Relaxed structures: P-3m1 SrMg2Bi2(0001) on P3221 SiO2(01-11)

5 cells of SrMg2Bi2(0001) on 3 of SiO2(01-11), with [11-20] along [2-1-10]; the film is strained by +1.6% and −1.2% in the plane and +0.0% along its normal. The learned potential PET-MAD placed the film on the substrate, for up to three pairs of terminations. DFT then relaxed up to 6 Å on each side of the interface, with the rest of the substrate held and the rest of the film rigid, and the same atoms of each slab alone.

The interface (30 Bi, 30 Mg, 108 O, 54 Si and 15 Sr atoms), relaxed in r2SCAN+rVV10:
237
Lattice="4.874 0 0 -2.437 20.5212 0 0 0 56" pbc="T T F"
O 3.545 5.478 7.036
O 1.108 12.318 7.036
O -1.329 19.159 7.036
O 1.809 3.472 7.835
O -0.628 10.313 7.835
O 1.808 17.153 7.835
Si 2.731 4.816 8.15
Si 0.294 11.656 8.15
Si -2.143 18.496 8.15
O -0.113 1.616 8.3
O 2.324 8.456 8.3
O -0.113 15.297 8.3
Si 1.31 2.265 8.72
Si 3.747 9.106 8.72
Si 1.31 15.946 8.72
O 2.303 0.99 8.849
O -0.134 7.83 8.849
O 2.303 14.671 8.849
O 1.646 5.864 8.939
O -0.791 12.705 8.939
O 1.646 19.545 8.939
Si 3.807 0.562 9.006
Si 1.37 7.403 9.006
Si -1.067 14.243 9.006
O 3.58 4.306 9.508
O 1.143 11.146 9.508
O -1.294 17.987 9.508
O 1.1 2.708 10.281
O 3.537 9.549 10.281
O 1.1 16.389 10.281
O 4.152 0.84 10.951
Si 3.594 4.703 11.039
O 1.715 7.68 10.951
Si 1.157 11.543 11.039
O -0.722 14.52 10.951
Si -1.28 18.384 11.039
O -0.288 5.973 11.323
O 2.149 12.813 11.323
O -0.288 19.654 11.323
Si 0.173 2.236 11.473
Si 2.61 9.077 11.473
Si 0.173 15.917 11.473
O 2.179 5.136 11.674
O -0.258 11.977 11.674
O 2.179 18.817 11.674
O 4.017 3.386 11.902
Si 1.16 6.329 11.893
O 1.58 10.226 11.902
Si -1.277 13.17 11.893
O -0.857 17.067 11.902
Si 1.16 20.01 11.893
O 1.107 1.922 12.729
O 3.544 8.762 12.729
O 1.107 15.603 12.729
O 1.107 6.646 13.469
O -1.33 13.487 13.469
O 1.107 20.327 13.469
Si 1.132 2.183 14.324
Si 3.569 9.024 14.324
Si 1.132 15.864 14.324
O 4.112 5.115 14.473
O 1.675 11.955 14.473
O -0.762 18.796 14.473
O 2.092 3.445 14.645
O -0.345 10.285 14.645
O 2.092 17.125 14.645
Si 0.173 6.402 14.76
Si 2.61 13.243 14.76
Si 0.173 20.083 14.76
O 4.529 2.519 14.875
O 2.092 9.36 14.875
O -0.345 16.2 14.875
O 1.675 0.849 15.047
O -0.762 7.689 15.047
O 1.675 14.53 15.047
Si 3.569 3.78 15.195
Si 1.132 10.621 15.195
Si -1.305 17.461 15.195
O 1.107 6.158 16.05
O -1.33 12.998 16.05
O 1.107 19.839 16.05
O 3.544 4.042 16.791
O 1.107 10.882 16.791
O -1.33 17.723 16.791
Si 1.132 6.419 17.646
Si -1.305 13.259 17.646
Si 1.132 20.1 17.646
O 1.675 2.51 17.794
O -0.762 9.351 17.794
O 1.675 16.191 17.794
O 4.529 0.84 17.966
O 2.092 7.68 17.966
O -0.345 14.521 17.966
Si 2.61 3.797 18.081
Si 0.173 10.638 18.081
Si 2.61 17.478 18.081
O -0.345 6.755 18.196
O 2.092 13.595 18.196
O -0.345 20.436 18.196
O 1.675 5.085 18.369
O -0.762 11.925 18.369
O 1.675 18.765 18.369
Si 1.132 1.176 18.517
Si 3.569 8.016 18.517
Si 1.132 14.857 18.517
O 3.544 3.553 19.372
O 1.107 10.394 19.372
O -1.33 17.234 19.372
O 1.107 1.437 20.112
O 3.544 8.277 20.112
O 1.107 15.118 20.112
Si 3.572 3.815 20.966
Si 1.19 10.695 20.954
Si -1.331 17.55 20.95
O 1.688 20.476 21.064
O -0.354 5.093 21.232
O 1.635 6.764 21.172
O 2.174 11.96 21.186
O -0.38 18.833 21.181
O -0.657 13.654 21.254
Si 0.205 1.208 21.412
Si 2.606 8.035 21.412
O 2.097 4.159 21.523
O -0.268 11.046 21.537
Si 0.23 14.989 21.478
O 2.055 17.878 21.477
O 4.163 2.511 21.712
O 1.736 9.371 21.694
O -0.764 16.24 21.688
Si 1.102 5.396 21.85
Si -1.259 12.284 21.838
Si 1.089 19.151 21.757
O 1.248 0.945 22.634
O 3.497 7.735 22.721
O 1.118 14.937 22.847
O 1.007 19.465 23.316
O -1.423 12.479 23.42
O 0.972 5.534 23.454
Si 1.165 1.094 24.237
Si 3.522 8.024 24.312
O 4.484 1.408 24.522
Si 1.309 15.003 24.459
O -0.492 17.698 24.529
O 3.951 4.019 24.59
O -0.361 9.279 24.551
O 1.671 10.925 24.696
Si 0.354 19.08 24.74
O 2.058 2.319 24.849
Si 0.06 5.309 24.77
Si 2.643 12.218 24.781
O 2.061 8.347 24.921
O 2.409 16.069 24.931
O 4.077 6.685 25.049
O 1.606 13.484 24.983
O -0.837 20.253 25.025
Si 3.637 2.567 25.275
Si 1.038 9.565 25.335
O -0.074 15.239 25.344
Si -1.059 16.611 25.614
O 1.43 19.058 25.853
O -1.183 12.108 25.977
O 0.892 5.133 26.112
Mg -0.026 13.597 26.712
Mg -2.061 19.819 26.812
Mg 1.657 3.72 27.215
Mg 0.239 6.546 27.419
Mg 2.97 11.22 27.623
Bi 4.265 1.952 27.844
Bi 0.503 9.527 27.921
Bi -0.663 17.646 28.079
Bi 2.379 13.84 28.5
Bi 2.65 5.748 28.832
Sr 2.338 0.057 30.18
Sr 2.016 16.557 30.228
Sr -0.006 12.566 30.411
Sr 0.057 4.293 30.494
Sr 2.436 8.407 30.486
Bi 2.374 2.914 32.389
Bi -0.063 7.018 32.389
Bi 2.374 11.122 32.389
Bi -0.063 15.227 32.389
Bi 2.374 19.331 32.389
Mg -0.062 1.563 33.348
Mg 2.375 5.668 33.348
Mg -0.062 9.772 33.348
Mg 2.375 13.876 33.348
Mg -0.062 17.98 33.348
Mg 2.378 2.901 35.338
Mg -0.059 7.005 35.338
Mg 2.378 11.11 35.338
Mg -0.059 15.214 35.338
Mg 2.378 19.318 35.338
Bi -0.061 1.55 36.297
Bi 2.376 5.654 36.297
Bi -0.061 9.758 36.297
Bi 2.376 13.863 36.297
Bi -0.061 17.967 36.297
Sr 2.375 0.181 38.313
Sr -0.062 4.285 38.313
Sr 2.375 8.389 38.313
Sr -0.062 12.493 38.313
Sr 2.375 16.598 38.313
Bi 2.374 2.914 40.325
Bi -0.063 7.018 40.325
Bi 2.374 11.122 40.325
Bi -0.063 15.227 40.325
Bi 2.374 19.331 40.325
Mg -0.062 1.563 41.284
Mg 2.375 5.668 41.284
Mg -0.062 9.772 41.284
Mg 2.375 13.876 41.284
Mg -0.062 17.98 41.284
Mg 2.378 2.901 43.275
Mg -0.059 7.005 43.275
Mg 2.378 11.11 43.275
Mg -0.059 15.214 43.275
Mg 2.378 19.318 43.275
Bi -0.061 1.55 44.234
Bi 2.376 5.654 44.234
Bi -0.061 9.758 44.234
Bi 2.376 13.863 44.234
Bi -0.061 17.967 44.234
Sr 2.378 0.193 46.264
Sr -0.059 4.298 46.264
Sr 2.378 8.402 46.264
Sr -0.059 12.506 46.264
Sr 2.378 16.61 46.264
Bi 2.373 2.926 48.389
Bi -0.064 7.03 48.389
Bi 2.373 11.134 48.389
Bi -0.064 15.239 48.389
Bi 2.373 19.343 48.389
Mg -0.067 1.58 48.949
Mg 2.37 5.684 48.949
Mg -0.066 9.789 48.949
Mg 2.37 13.893 48.949
Mg -0.066 17.997 48.949

The strained slab of P-3m1 SrMg2Bi2(0001) alone (30 Bi, 30 Mg and 15 Sr atoms), relaxed in r2SCAN+rVV10:
75
Lattice="4.874 0 0 -2.437 20.5212 0 0 0 34.56" pbc="T T F"
Mg 2.35 2.931 6.613
Mg -0.088 7.036 6.613
Mg 2.35 11.14 6.613
Mg -0.087 15.244 6.613
Mg 2.351 19.348 6.612
Bi -0.087 1.586 7.203
Bi 2.35 5.691 7.202
Bi -0.087 9.795 7.203
Bi 2.35 13.899 7.202
Bi -0.086 18.003 7.202
Sr 2.352 0.211 9.348
Sr -0.086 4.315 9.348
Sr 2.35 8.42 9.348
Sr -0.086 12.524 9.347
Sr 2.35 16.628 9.348
Bi 2.351 2.962 11.357
Bi -0.086 7.067 11.357
Bi 2.351 11.171 11.357
Bi -0.086 15.275 11.357
Bi 2.351 19.379 11.357
Mg -0.085 1.612 12.316
Mg 2.352 5.716 12.316
Mg -0.085 9.82 12.316
Mg 2.352 13.924 12.316
Mg -0.085 18.029 12.316
Mg 2.355 2.95 14.306
Mg -0.082 7.054 14.306
Mg 2.355 11.158 14.306
Mg -0.082 15.262 14.306
Mg 2.355 19.366 14.306
Bi -0.084 1.598 15.265
Bi 2.353 5.703 15.265
Bi -0.084 9.807 15.265
Bi 2.353 13.911 15.265
Bi -0.084 18.015 15.265
Sr 2.352 0.229 17.281
Sr -0.085 4.333 17.281
Sr 2.352 8.438 17.281
Sr -0.085 12.542 17.281
Sr 2.352 16.646 17.281
Bi 2.351 2.962 19.293
Bi -0.086 7.067 19.293
Bi 2.351 11.171 19.293
Bi -0.086 15.275 19.293
Bi 2.351 19.379 19.293
Mg -0.085 1.612 20.252
Mg 2.352 5.716 20.252
Mg -0.085 9.82 20.252
Mg 2.352 13.924 20.252
Mg -0.085 18.029 20.252
Mg 2.355 2.95 22.242
Mg -0.082 7.054 22.242
Mg 2.355 11.158 22.242
Mg -0.082 15.262 22.242
Mg 2.355 19.366 22.242
Bi -0.084 1.598 23.201
Bi 2.353 5.703 23.201
Bi -0.084 9.807 23.201
Bi 2.353 13.911 23.201
Bi -0.084 18.015 23.201
Sr 2.355 0.242 25.231
Sr -0.082 4.346 25.231
Sr 2.355 8.45 25.231
Sr -0.082 12.555 25.231
Sr 2.355 16.659 25.231
Bi 2.35 2.974 27.357
Bi -0.087 7.079 27.357
Bi 2.35 11.183 27.357
Bi -0.087 15.287 27.357
Bi 2.35 19.391 27.357
Mg -0.089 1.629 27.917
Mg 2.348 5.733 27.917
Mg -0.089 9.837 27.917
Mg 2.348 13.941 27.917
Mg -0.089 18.046 27.917
